Relaxed structures from a DFT study of a Si dangling bond (backed by two Ge and one Si) near the interface of HfO2/SiO2 on Si0.75Ge0.25(001) strained to Si

They can include metastable forms and reference structures, such as a clean host or a free molecule. Learned potentials proposed many of the starting structures, and made any amorphous part.

A reaction's end (Ge22H4Hf33O130Si100), relaxed in r2SCAN:
289
Lattice="10.8885 0 0 0 10.8885 0 1.0626 -0.3853 38.1647" pbc="T T T"
Si 9.193 3.637 0.119
O 8.315 8.145 0.133
Si 1.779 1.575 0.208
O 2.749 2.852 0.169
Si 9.475 9.286 0.202
Si 4.042 3.88 0.253
Si 2.004 7.072 0.283
Si 4.167 9.31 0.262
Si 7.262 6.941 0.417
Si 7.562 1.88 0.467
H 0.701 1.722 1.28
Ge 2.98 -0.011 1.544
Si 0.249 8.151 1.486
Si 8.497 0.081 1.618
Si 5.698 2.791 1.593
Si 3.064 5.532 1.645
Ge 8.387 5.31 1.676
Ge 5.635 8.117 1.651
Ge 10.613 3.012 1.877
Si 4.331 1.41 2.941
Si 9.807 6.785 2.939
Si 1.521 9.544 2.945
Ge 1.541 4.219 2.974
Ge 7.021 9.624 2.959
Si 6.92 4.128 3.109
Si 4.32 6.816 3.132
Si 9.691 1.3 3.218
Ge 2.906 2.731 4.338
Ge 8.399 8.159 4.33
Si 5.614 0.046 4.375
Si 0.194 5.521 4.432
Si 2.897 8.224 4.37
Si 0.256 -0.022 4.452
Si 8.288 2.738 4.451
Si 5.642 5.48 4.511
Si 1.575 1.376 5.804
Si 6.949 1.374 5.776
Si 4.241 4.109 5.769
Si 9.718 4.108 5.777
Si 7.033 6.841 5.818
Si 1.559 6.864 5.756
Si 9.741 9.523 5.754
Si 4.276 9.563 5.769
Ge 8.355 0.006 7.128
Si 2.955 0.052 7.167
Ge 5.579 2.723 7.151
Si 11.083 2.744 7.155
Ge 2.899 5.488 7.156
Si 8.396 5.484 7.17
Si 5.65 8.204 7.161
Ge 11.056 8.155 7.167
Si 9.726 1.378 8.523
Si 1.53 4.116 8.545
Ge 6.981 4.128 8.535
Si 4.308 6.827 8.541
Ge 1.557 9.574 8.54
Si 4.271 1.378 8.597
Si 9.709 6.808 8.599
Si 7.001 9.545 8.558
Si 5.68 0.035 9.933
Si 11.025 0.01 9.91
Ge 8.342 2.706 9.945
Si 2.928 2.804 9.906
Si 5.62 5.477 9.944
Si 11.081 5.455 9.949
Si 8.347 8.192 9.944
Ge 2.95 8.181 9.952
Si 1.537 1.403 11.137
Si 9.687 4.118 11.284
Si 1.549 6.812 11.327
Si 6.972 6.836 11.29
Si 4.361 9.567 11.287
Si 6.988 1.35 11.398
Si 4.295 4.122 11.359
Si 9.683 9.551 11.353
Ge 2.945 0.112 12.509
Ge 11.039 2.665 12.551
Si 2.962 5.539 12.707
Ge 8.32 5.479 12.696
Si 11.083 8.186 12.682
Si 8.323 -0.018 12.801
Si 5.646 2.737 12.764
Ge 5.668 8.195 12.752
Ge 1.548 4.076 13.89
Si 1.633 9.6 13.878
Si 4.274 1.335 14.079
Si 9.753 1.323 14.072
Si 9.731 6.853 14.081
Si 6.97 4.106 14.165
Si 4.222 6.914 14.191
Ge 7.021 9.527 14.354
Si 2.627 2.506 15.237
Si 10.904 5.215 15.238
Si 0.532 0.179 15.305
Si 8.696 2.971 15.329
Si 3.244 8.772 15.358
Si 5.039 10.422 15.406
Si 5.825 5.76 15.454
Si 8.241 7.836 15.632
O 1.555 1.378 15.748
O 9.801 4.105 15.806
O 7.049 6.753 15.891
H 0.783 5.826 16.344
O 3.057 3.304 16.584
O 8.161 2.195 16.666
O 11.173 10.246 16.711
H 5.277 -0.034 16.813
O 2.458 8.649 16.828
O 5.105 5.409 16.876
O 8.887 8.072 17.129
Si 1.26 9.363 17.685
Si 2.584 3.378 18.128
O 6.463 3.548 18.056
Si 7.848 2.714 18.167
O 1.058 3.972 18.237
O 10.022 5.906 18.168
Si 5.304 4.653 18.282
Si 9.774 7.495 18.368
O 11.206 8.25 18.385
O 9.217 3.463 18.658
O 2.675 1.9 18.751
O 3.816 4.22 18.799
Si 10.493 4.485 18.814
O 1.948 10.265 18.84
O 7.443 1.496 19.125
O 5.94 5.577 19.453
Si 2.056 0.754 19.689
O 8.993 7.736 19.798
O 11.443 1.275 20.054
O 6.657 10.069 20.145
Si 7.522 0.544 20.416
O 10.721 4.728 20.386
O 9.117 0.253 20.605
O 2.918 0.564 21.038
Si 6.381 5.185 20.966
Si 10.38 1.028 21.221
O 7.825 4.526 21.235
Si 9.189 7.987 21.392
Hf 5.992 8.795 21.475
O 5.278 4.152 21.594
O 6.379 6.657 21.672
O 10.361 8.948 21.749
O 7.064 1.211 21.806
O 3.245 5.75 21.824
Hf 9.709 4.458 21.994
O 4.141 8.223 22.044
O 10.022 2.412 22.065
O 9.314 6.575 22.243
O 7.85 8.569 22.221
O 2.847 3.133 22.326
O 1.543 7.689 22.313
Si 3.883 4.358 22.352
O 11.034 0.274 22.5
Si 3.007 7.177 22.532
O 5.384 10.271 22.738
Hf 3.141 1.025 22.949
O 11.286 4.807 23.308
Hf 0.686 9.226 23.288
Hf 7.575 6.631 23.498
O 2.578 9.947 23.451
Hf 6.572 0.843 23.696
O 4.896 1.95 23.745
O 1.584 1.806 23.894
O 3.834 4.593 24.009
O 6.464 5.001 23.979
Hf 10.428 1.531 24.123
O 8.853 4.856 24.112
O 8.402 1.973 24.168
O 3.34 7.199 24.207
O 5.873 7.608 24.203
Hf 1.84 3.82 24.334
Hf 4.431 9.186 24.288
O 11.456 7.819 24.822
Hf 10.423 6.023 24.897
O 10.629 10.592 24.896
O 8.725 7.444 24.951
Hf 5.033 5.914 25.145
O 6.214 10.139 25.052
O 3.709 0.327 25.218
Hf 7.496 3.598 25.174
O 10.993 3.065 25.42
O 1.374 5.471 25.628
O 6.574 1.662 25.707
Hf 4.535 2.189 25.883
O 2.71 3.001 26.059
O 5.581 4.002 26.089
Hf 2.15 7.307 26.171
O 3.709 8.763 26.191
O 6.696 6.26 26.483
O 3.753 6.014 26.668
O 8.596 9.76 26.684
O 9.784 5.984 26.772
Hf 6.811 -0.256 26.918
Hf 8.292 7.576 26.946
O 1.449 0.765 27.009
O 1.273 9.109 27.029
Hf 10.515 10.41 26.952
O 7.99 3.745 27.066
Hf 3.013 10.463 27.064
O 9.918 1.443 27.192
Hf 0.933 2.704 27.318
O 4.685 0.877 27.513
O 6.489 8.803 27.715
Hf 6.505 4.903 28.053
O 1.938 6.892 28.232
O 9.966 7.933 28.182
O 7.26 1.122 28.351
O 10.384 3.902 28.364
Hf 8.871 2.483 28.539
O 2.236 3.778 28.479
O 4.901 3.654 28.611
Hf 3.372 5.46 28.652
O 8.016 6.161 28.711
Hf 9.948 5.842 28.914
O 5.219 6.374 29.006
O 2.763 9.708 29.025
O 10.613 10.323 29.035
Hf 0.826 8.5 29.139
Hf 5.594 1.87 29.366
O 0.919 1.855 29.507
Hf 5.762 8.314 29.548
O 7.295 3.458 29.566
O 5.405 10.47 29.817
O 3.725 1.495 30.056
O 11.062 6.924 30.274
O 9.272 1.866 30.432
Hf 2.351 2.956 30.36
O 2.902 5.099 30.539
O 7.378 8.193 30.527
Hf 10.892 0.477 30.746
Hf 3.602 10.348 30.675
O 9.532 4.65 30.905
O 4.396 8.454 31.043
O 0.911 9.349 31.047
O 5.843 2.497 31.399
Hf 7.926 3.231 31.558
O 1.943 0.845 31.757
O 1.051 3.676 31.812
Si 10.57 4.485 32.126
Si 7.704 8.391 32.097
O 3.494 3.368 32.232
O 7.068 4.914 32.239
Hf 11.156 7.855 32.302
O 9.874 0.081 32.438
O 2.385 7.201 32.415
O 9.164 7.826 32.363
O 7.456 9.937 32.472
Hf 2.504 5.173 32.615
Si 4.826 2.592 32.674
O 7.795 1.689 32.782
O 11.229 5.801 32.782
O 6.49 7.578 32.91
O 3.211 9.826 32.853
O 4.257 1.109 33.05
Si 8.4 0.233 33.084
Si 2.745 0.463 33.144
O 4.716 5.93 33.097
Hf 4.048 7.937 33.114
O 9.76 3.567 33.227
Si 6.366 5.926 33.249
O 5.428 3.312 34.012
O 11.189 8.714 34.09
O 1.918 0.766 34.461
O 2.427 5.175 34.578
O 8.249 0.051 34.707
O 7.17 5.834 34.667
Si 9.967 3.422 34.901
O 3.404 7.592 34.969
O 11.496 2.857 35.228
O 8.745 2.504 35.387
O 9.632 4.914 35.405
O 9.247 7.466 35.399
O 3.477 2.521 35.502
Si 5.104 2.781 35.534
Si 10.747 8.131 35.521
Si 1.943 1.944 35.583
Si 8.481 6.053 35.617
Si 2.426 6.43 35.595
Si 7.79 1.225 35.719
O 6.17 1.542 35.67
O 11.811 6.967 35.881
O 5.417 3.76 36.803
O 10.81 9.209 36.768
O 1.896 1.203 37.038
O 2.844 5.861 37.063
O 7.875 5.973 37.121
O 8.114 0.779 37.225
H 5.875 9.51 37.223
O 4.044 7.905 37.955

A reaction's end (Ge22H4Hf33O130Si100), relaxed in HSE06:
289
Lattice="10.8885 0 0 0 10.8885 0 1.0626 -0.3853 38.1647" pbc="T T T"
O 2.855 2.755 0.112
Si 9.207 3.601 0.12
Si 4.066 3.842 0.241
O 8.403 8 0.245
Si 9.492 9.235 0.246
Si 2.022 7.064 0.292
Si 7.038 7.17 0.323
Si 3.998 9.476 0.284
Si 1.57 1.786 0.357
Si 7.574 1.851 0.482
H 7.247 5.969 1.252
Si 0.277 8.123 1.517
Ge 2.771 0.095 1.585
Si 8.527 0.056 1.623
Si 5.707 2.746 1.611
Si 3.085 5.502 1.631
Ge 10.87 2.829 1.708
Ge 5.52 8.326 1.665
Ge 8.584 5.018 1.879
Si 4.307 1.371 2.946
Ge 1.55 4.202 2.973
Si 9.834 6.773 2.963
Si 1.527 9.504 3.002
Ge 7.051 9.649 2.992
Si 9.797 1.292 3.15
Si 4.354 6.801 3.095
Si 6.911 4.008 3.198
Ge 2.928 2.731 4.345
Ge 8.398 8.13 4.338
Si 5.617 0.042 4.393
Si 0.222 5.489 4.445
Si 2.932 8.181 4.377
Si 8.367 2.649 4.456
Si 5.668 5.471 4.509
Si 0.261 10.835 4.472
Si 6.982 1.34 5.785
Si 1.595 1.357 5.801
Si 4.257 4.105 5.769
Si 9.744 4.074 5.779
Si 1.578 6.843 5.762
Si 7.049 6.815 5.833
Si 4.297 9.535 5.775
Si 9.743 9.502 5.763
Ge 8.361 -0.031 7.148
Ge 5.612 2.718 7.138
Si 2.974 0.035 7.162
Si 0.218 2.717 7.16
Ge 2.912 5.467 7.164
Si 8.422 5.455 7.168
Ge 11.075 8.139 7.166
Si 5.666 8.182 7.17
Si 9.744 1.353 8.522
Si 1.548 4.089 8.548
Ge 7.004 4.11 8.538
Si 4.324 6.807 8.544
Ge 1.575 9.56 8.537
Si 4.299 1.363 8.582
Si 9.732 6.784 8.595
Si 7.013 9.513 8.573
Si 5.695 0.018 9.929
Si 11.042 -0.01 9.908
Ge 8.362 2.683 9.943
Si 2.954 2.781 9.898
Si 11.102 5.433 9.945
Si 5.637 5.457 9.941
Ge 2.967 8.165 9.95
Si 8.368 8.163 9.944
Si 1.556 1.384 11.125
Si 9.706 4.101 11.277
Si 1.566 6.793 11.321
Si 6.988 6.815 11.284
Si 9.701 9.53 11.346
Si 4.378 9.552 11.282
Si 7.004 1.329 11.394
Si 4.314 4.102 11.351
Ge 2.962 0.096 12.501
Ge 11.058 2.644 12.538
Si 2.985 5.525 12.695
Ge 8.335 5.46 12.686
Ge 5.687 8.178 12.742
Si 11.099 8.165 12.673
Si 8.34 -0.04 12.789
Si 5.662 2.718 12.755
Ge 1.567 4.063 13.872
Si 1.648 9.58 13.864
Si 4.289 1.319 14.07
Si 9.768 1.303 14.058
Si 9.743 6.837 14.068
Si 6.984 4.089 14.15
Si 4.242 6.9 14.181
Ge 7.039 9.508 14.341
Si 2.64 2.49 15.222
Si 10.913 5.196 15.217
Si 0.548 0.161 15.284
Si 8.706 2.953 15.309
Si 3.262 8.759 15.341
Si 5.846 5.744 15.442
Si 5.057 10.403 15.385
Si 8.256 7.818 15.622
O 1.568 1.362 15.715
O 9.81 4.087 15.771
O 7.068 6.736 15.874
H 0.782 5.799 16.331
O 8.169 2.188 16.649
O 3.053 3.285 16.573
O 11.197 10.236 16.691
H 5.296 -0.058 16.793
O 2.482 8.647 16.813
O 5.13 5.389 16.863
O 8.903 8.058 17.116
Si 1.282 9.358 17.666
Si 2.587 3.372 18.116
O 6.472 3.529 18.051
Si 7.862 2.706 18.15
O 1.069 3.976 18.233
O 10.046 5.907 18.165
Si 5.317 4.635 18.27
Si 9.796 7.494 18.357
O 11.226 8.246 18.362
O 9.224 3.468 18.629
O 2.665 1.899 18.745
O 3.827 4.206 18.776
Si 10.502 4.482 18.805
O 1.963 10.26 18.824
O 7.471 1.488 19.112
O 5.945 5.555 19.445
Si 2.055 0.747 19.677
O 9.024 7.743 19.788
O 11.438 1.247 20.046
O 6.657 10.07 20.131
Si 7.524 0.541 20.406
O 10.71 4.708 20.378
O 9.114 0.246 20.614
O 2.915 0.57 21.026
Si 6.373 5.179 20.963
Si 10.38 1.019 21.218
O 7.812 4.525 21.249
Si 9.192 7.979 21.385
Hf 5.989 8.791 21.455
O 5.265 4.159 21.596
O 6.365 6.652 21.661
O 7.056 1.208 21.79
O 3.236 5.758 21.833
O 10.349 8.938 21.78
Hf 9.702 4.454 21.989
O 4.146 8.225 22.043
O 10.025 2.403 22.058
O 9.307 6.565 22.228
O 7.843 8.549 22.196
O 2.842 3.146 22.333
O 1.55 7.704 22.314
Si 3.875 4.368 22.357
O 11.037 0.272 22.498
Si 3.009 7.188 22.535
O 5.408 10.252 22.736
Hf 3.125 1.033 22.936
O 11.267 4.8 23.312
Hf 0.692 9.232 23.294
O 2.588 9.956 23.445
Hf 7.567 6.629 23.485
Hf 6.569 0.845 23.681
O 4.881 1.932 23.732
O 1.575 1.818 23.883
O 3.83 4.598 24.011
O 6.46 5.005 23.988
Hf 10.428 1.54 24.113
O 8.844 4.86 24.107
O 8.396 1.98 24.162
O 3.341 7.209 24.207
O 5.872 7.603 24.208
Hf 1.833 3.827 24.339
Hf 4.437 9.191 24.287
O 11.452 7.824 24.824
Hf 10.414 6.028 24.892
O 8.717 7.433 24.944
O 10.632 10.608 24.897
O 6.211 10.152 25.052
O 3.702 0.328 25.228
Hf 7.488 3.603 25.177
Hf 5.032 5.914 25.153
O 10.995 3.061 25.421
O 1.366 5.48 25.618
O 6.564 1.674 25.685
Hf 4.527 2.184 25.866
O 2.704 3.003 26.054
O 5.574 4.003 26.094
Hf 2.147 7.312 26.173
O 3.699 8.771 26.186
O 6.688 6.264 26.493
O 3.744 6.023 26.67
O 8.601 9.76 26.683
O 9.778 5.992 26.769
Hf 6.818 -0.249 26.913
Hf 8.293 7.574 26.944
O 1.449 0.768 27.02
O 1.272 9.116 27.035
Hf 10.519 10.422 26.951
O 7.976 3.749 27.072
Hf 3.011 10.466 27.072
O 9.921 1.45 27.203
Hf 0.929 2.706 27.323
O 4.683 0.895 27.507
O 6.493 8.82 27.721
Hf 6.503 4.913 28.061
O 1.933 6.895 28.229
O 9.967 7.926 28.183
O 7.251 1.134 28.341
O 10.376 3.908 28.365
Hf 8.864 2.491 28.54
O 2.233 3.778 28.482
O 4.901 3.679 28.633
Hf 3.371 5.461 28.654
O 8.018 6.167 28.71
Hf 9.95 5.852 28.911
O 5.209 6.394 29.008
O 2.762 9.714 29.034
O 10.613 10.321 29.03
Hf 0.824 8.504 29.138
Hf 5.587 1.876 29.364
O 0.91 1.863 29.521
O 7.291 3.458 29.57
Hf 5.759 8.333 29.55
O 5.395 10.484 29.81
O 3.72 1.506 30.056
O 11.054 6.932 30.276
O 9.257 1.86 30.427
Hf 2.344 2.965 30.367
O 2.882 5.1 30.535
O 7.375 8.221 30.527
Hf 10.882 0.477 30.744
Hf 3.599 10.367 30.683
O 9.539 4.633 30.931
O 0.894 9.352 31.045
O 4.403 8.482 31.053
O 5.849 2.482 31.405
Hf 7.925 3.229 31.56
O 1.937 0.843 31.761
O 1.059 3.681 31.834
Si 7.707 8.406 32.095
O 3.509 3.383 32.219
Si 10.577 4.484 32.15
O 7.054 4.915 32.222
Hf 11.153 7.859 32.305
O 9.873 0.083 32.438
O 2.389 7.211 32.418
O 9.162 7.84 32.36
O 7.458 9.946 32.485
Hf 2.513 5.182 32.616
Si 4.825 2.591 32.673
O 7.814 1.696 32.793
O 11.237 5.808 32.781
O 6.494 7.584 32.898
O 3.203 9.837 32.859
O 4.243 1.113 33.036
Si 8.407 0.238 33.093
O 4.718 5.948 33.088
Hf 4.047 7.952 33.116
Si 2.734 0.471 33.151
Si 6.364 5.934 33.226
O 9.775 3.585 33.266
O 5.426 3.298 34.013
O 11.181 8.706 34.104
O 1.916 0.782 34.468
O 2.444 5.194 34.576
O 7.177 5.838 34.636
O 8.258 0.048 34.714
Si 9.98 3.421 34.934
O 3.418 7.605 34.974
O 11.511 2.875 35.249
O 8.773 2.482 35.41
O 9.255 7.454 35.404
O 3.485 2.525 35.499
Si 5.11 2.769 35.54
O 9.599 4.9 35.457
Si 10.755 8.114 35.531
Si 1.954 1.946 35.608
Si 8.469 6.057 35.597
Si 2.447 6.441 35.596
Si 7.8 1.218 35.73
O 6.186 1.537 35.662
O 11.829 6.965 35.883
O 5.455 3.751 36.799
O 10.774 9.153 36.81
O 1.887 1.225 37.054
O 2.865 5.875 37.063
O 7.801 6.058 37.085
O 8.107 0.77 37.237
H 5.732 9.656 37.251
O 4.016 7.932 37.976
